Relaxed structures from a DFT study of these cases:
- pentakis(dimethylamido)tantalum adsorbed on a full inhibitor layer of butanethiol (bound by BuSH → C4H9S* + ½ H2; 5.7 per nm²) on bare Ru(0001)
- the reaction Ta(NMe2)5 → C10H29N5Ta* + H* (by C-H scission; Ta(NMe2)5 = pentakis(dimethylamido)tantalum) at a full inhibitor layer of butanethiol (bound by BuSH → C4H9S* + ½ H2; 5.7 per nm²) on bare Ru(0001)
- the reaction Ta(NMe2)5 → Ta(NMe2)4* + NMe2* (Ta(NMe2)5 = pentakis(dimethylamido)tantalum) at a full inhibitor layer of butanethiol (bound by BuSH → C4H9S* + ½ H2; 5.7 per nm²) on bare Ru(0001)
- the reaction [C4H9S]* + Ta(NMe2)5 → NMe2* + [C4H9S]Ta(NMe2)4 (Ta(NMe2)5 = pentakis(dimethylamido)tantalum) at a full inhibitor layer of butanethiol (bound by BuSH → C4H9S* + ½ H2; 5.7 per nm²) on bare Ru(0001)
- pentakis(dimethylamido)tantalum adsorbed on a full inhibitor layer of butanethiol (bound by BuSH → C4H9S* + ½ H2; 5.7 per nm²), less one molecule per cell, on bare Ru(0001)
- the reaction Ta(NMe2)5 → C10H29N5Ta* + H* (by C-H scission; Ta(NMe2)5 = pentakis(dimethylamido)tantalum) at a full inhibitor layer of butanethiol (bound by BuSH → C4H9S* + ½ H2; 5.7 per nm²), less one molecule per cell, on bare Ru(0001)
- the reaction [C4H9S]* + Ta(NMe2)5 → NMe2* + [C4H9S]Ta(NMe2)4 (Ta(NMe2)5 = pentakis(dimethylamido)tantalum) at a full inhibitor layer of butanethiol (bound by BuSH → C4H9S* + ½ H2; 5.7 per nm²), less one molecule per cell, on bare Ru(0001)
- the reaction Ta(NMe2)5 → Ta(NMe2)4* + NMe2* (Ta(NMe2)5 = pentakis(dimethylamido)tantalum) at a full inhibitor layer of butanethiol (bound by BuSH → C4H9S* + ½ H2; 5.7 per nm²), less one molecule per cell, on bare Ru(0001)

They can include metastable forms and reference structures, such as a clean host or a free molecule. Learned potentials proposed many of the starting structures, and made any amorphous part.

A slab (C42H102N5Ru100S8Ta), relaxed in r2SCAN+rVV10 with the first 50 atoms held:
258
Lattice="13.485 0 0 -6.7425 11.6784 0 0 0 32.5" pbc="T T F"
Ru 0 1.557 6
Ru 2.697 1.557 6
Ru 5.394 1.557 6
Ru 8.091 1.557 6
Ru 10.788 1.557 6
Ru -1.349 3.893 6
Ru 1.348 3.893 6
Ru 4.045 3.893 6
Ru 6.742 3.893 6
Ru 9.439 3.893 6
Ru -2.697 6.229 6
Ru 0 6.229 6
Ru 2.697 6.229 6
Ru 5.394 6.229 6
Ru 8.091 6.229 6
Ru -4.046 8.564 6
Ru -1.349 8.564 6
Ru 1.348 8.564 6
Ru 4.045 8.564 6
Ru 6.742 8.564 6
Ru -5.394 10.9 6
Ru -2.697 10.9 6
Ru 0 10.9 6
Ru 2.697 10.9 6
Ru 5.394 10.9 6
Ru 1.348 0.779 8.126
Ru 4.045 0.779 8.126
Ru 6.742 0.779 8.126
Ru 9.439 0.779 8.126
Ru 12.136 0.779 8.126
Ru 0 3.114 8.126
Ru 2.697 3.114 8.126
Ru 5.394 3.114 8.126
Ru 8.091 3.114 8.126
Ru 10.788 3.114 8.126
Ru -1.349 5.45 8.126
Ru 1.348 5.45 8.126
Ru 4.045 5.45 8.126
Ru 6.742 5.45 8.126
Ru 9.439 5.45 8.126
Ru -2.697 7.786 8.126
Ru 0 7.786 8.126
Ru 2.697 7.786 8.126
Ru 5.394 7.786 8.126
Ru 8.091 7.786 8.126
Ru -4.046 10.121 8.126
Ru -1.349 10.121 8.126
Ru 1.348 10.121 8.126
Ru 4.045 10.121 8.126
Ru 6.742 10.121 8.126
Ru 0.012 1.548 10.245
Ru 5.388 1.558 10.238
Ru 8.09 1.554 10.24
Ru 10.79 1.556 10.233
Ru 6.739 3.901 10.248
Ru -2.707 6.243 10.233
Ru -0.005 6.224 10.233
Ru -4.048 8.57 10.237
Ru 1.354 8.555 10.25
Ru 4.05 8.56 10.232
Ru -2.7 10.908 10.237
Ru 0.004 10.905 10.248
Ru 2.703 10.906 10.248
Ru 2.688 1.561 10.257
Ru -1.36 3.887 10.25
Ru 1.359 3.885 10.254
Ru 4.042 3.891 10.259
Ru 9.446 3.894 10.259
Ru 2.694 6.23 10.267
Ru 5.398 6.235 10.254
Ru 8.093 6.23 10.254
Ru -1.358 8.556 10.256
Ru 6.744 8.563 10.26
Ru -5.389 10.907 10.251
Ru 5.399 10.9 10.257
Ru 12.188 0.746 12.338
Ru 1.347 0.777 12.302
Ru 4.03 0.769 12.322
Ru 6.785 0.775 12.314
Ru 9.434 0.763 12.314
Ru 0.011 3.122 12.318
Ru 5.413 3.108 12.315
Ru 10.795 3.107 12.321
Ru 8.088 3.158 12.309
Ru -1.355 5.449 12.293
Ru 4.038 5.422 12.335
Ru 9.424 5.428 12.324
Ru 1.325 5.471 12.311
Ru 6.742 5.467 12.282
Ru -2.701 7.767 12.331
Ru 0.002 7.799 12.32
Ru 2.702 7.771 12.327
Ru 5.428 7.765 12.341
Ru 8.066 7.788 12.338
Ru -4.042 10.14 12.309
Ru -1.345 10.115 12.307
Ru 1.343 10.127 12.318
Ru 4.052 10.126 12.316
Ru 6.761 10.163 12.288
Ru 2.698 3.135 12.362
S 10.797 1.424 14.034
S 5.408 1.509 14.022
S 4.056 8.558 14.007
S -0.211 4.613 14.086
S -4.102 8.635 14.07
S 0.006 9.319 14.05
S 3.554 4.255 14.318
S 8.671 4.346 14.271
H -4.428 11.365 14.82
H 7.094 6.133 14.885
H -5.979 10.679 15.23
H 6.483 4.516 15.29
C 7.366 5.16 15.311
H 2.215 6.034 15.327
H -2.042 3.917 15.424
C 2.518 5.031 15.64
C -4.955 10.807 15.608
H 3.462 11.43 15.609
C 10.707 0.713 15.741
C 4.777 1.341 15.742
H 1.641 1.815 15.733
H 3.795 1.816 15.7
C -1.096 4.392 15.69
H 1.62 4.42 15.73
C -4.29 9.453 15.746
H -1.947 6.348 15.766
C 3.936 8.518 15.839
H 4.636 0.265 15.878
C 0.06 9.036 15.868
H 11.742 0.533 16.039
H 0.801 8.248 16.024
H 3.735 7.475 16.091
H -0.926 8.64 16.129
H 3.054 9.115 16.089
H -3.267 9.541 16.128
H 6.042 8.431 16.215
H -0.221 11.124 16.178
H -0.493 3.698 16.285
H 5.384 10.055 16.256
H 0.118 1.289 16.416
H 8.985 1.832 16.371
C -1.311 5.713 16.398
H -4.848 8.755 16.378
H 1.419 10.596 16.443
H -0.352 6.233 16.508
C 5.178 9.02 16.545
C 1.19 1.353 16.618
C 0.372 10.319 16.616
C 10 1.62 16.722
H 5.726 3.031 16.655
C 7.94 5.307 16.711
H 8.786 6.005 16.678
H 6.645 1.541 16.815
C 5.63 1.955 16.833
H 10.517 2.584 16.758
H 4.23 5.567 16.834
C 3.288 5.019 16.947
C -4.961 11.648 16.879
H 8.351 4.341 17.033
H 3.569 3.986 17.183
H 2.807 0.067 17.251
H 6.469 6.719 17.387
H 1.331 2.026 17.469
H 10.618 4.935 17.666
C 6.914 5.78 17.73
H -5.522 11.141 17.669
H 6.094 5.056 17.77
C -1.948 5.52 17.772
H 2.288 6.662 17.905
H -2.952 7.442 17.858
C 9.97 1.025 18.129
C 2.486 5.603 18.105
C 5 8.915 18.059
C 0.09 10.223 18.115
H 9.264 0.188 18.163
C 4.98 1.704 18.193
H 3.961 2.11 18.178
H 1.505 5.113 18.151
H 4.866 0.624 18.337
H 4.732 7.883 18.314
H -0.972 9.986 18.265
H 10.955 0.599 18.361
H -1.275 4.925 18.403
H 4.147 9.533 18.361
C -2.26 6.844 18.46
H 0.765 8.184 18.468
H 7.127 8.832 18.469
H -1.352 7.436 18.602
H 0.248 11.209 18.565
H 2.013 9.405 18.691
C 0.95 9.195 18.838
C 6.233 9.338 18.84
H 6.401 10.414 18.756
H 8.685 2.589 18.895
C 7.5 5.964 19.121
H 8.292 6.717 19.119
C 9.606 2.071 19.173
H 5.908 3.366 19.237
H 10.392 2.827 19.251
H -4.169 9.881 19.269
H -0.619 1.478 19.42
C 5.748 2.293 19.365
C 3.199 5.452 19.443
H 4.189 5.916 19.415
H -2.715 6.693 19.441
H 0.971 0.699 19.507
H 6.728 1.822 19.468
H 7.936 5.031 19.491
H 3.344 4.396 19.69
H 6.739 6.284 19.835
H 3.141 0.519 19.897
H 6.136 9.103 19.904
H 0.757 9.195 19.912
C 0.308 1.398 20.012
H 0.775 2.397 19.993
H 9.46 1.632 20.163
H 5.211 2.147 20.305
H 2.637 5.914 20.258
C -4.166 9.659 20.348
H -4.809 8.795 20.515
H 4.75 11.29 20.499
H -3.133 9.38 20.609
H 3.885 9.795 20.901
C 3.049 0.222 20.952
N -4.612 10.793 21.129
C 4.301 10.727 21.319
H -2.684 11.623 21.296
N 0.041 0.96 21.361
H 11.626 1.902 21.429
H 2.728 1.099 21.516
H 3.449 11.305 21.71
H 7.378 7.069 21.907
C -0.913 1.861 21.987
H -0.514 2.886 22.02
H 5.874 8 22.043
N 5.271 10.461 22.357
Ta -6.23 10.916 22.353
C 6.808 7.757 22.549
H -4.061 7.938 22.675
N 7.567 8.954 22.829
H 12.349 1.55 23.009
H 4.112 8.876 23.176
H 1.56 1.925 23.304
C -4.617 8.588 23.366
H 6.57 7.203 23.47
C 4.626 9.802 23.477
H -4.009 9.473 23.56
H 3.866 10.459 23.924
N 1.035 0.046 24.09
C 1.558 1.392 24.253
H 8.758 8.034 24.31
H 5.349 9.543 24.25
H 2.585 1.371 24.643
H 0.948 1.964 24.966
H 7.36 10.024 25.253
C -5.774 11.047 25.373
H -4.785 11.017 25.852
H -6.454 11.571 26.058
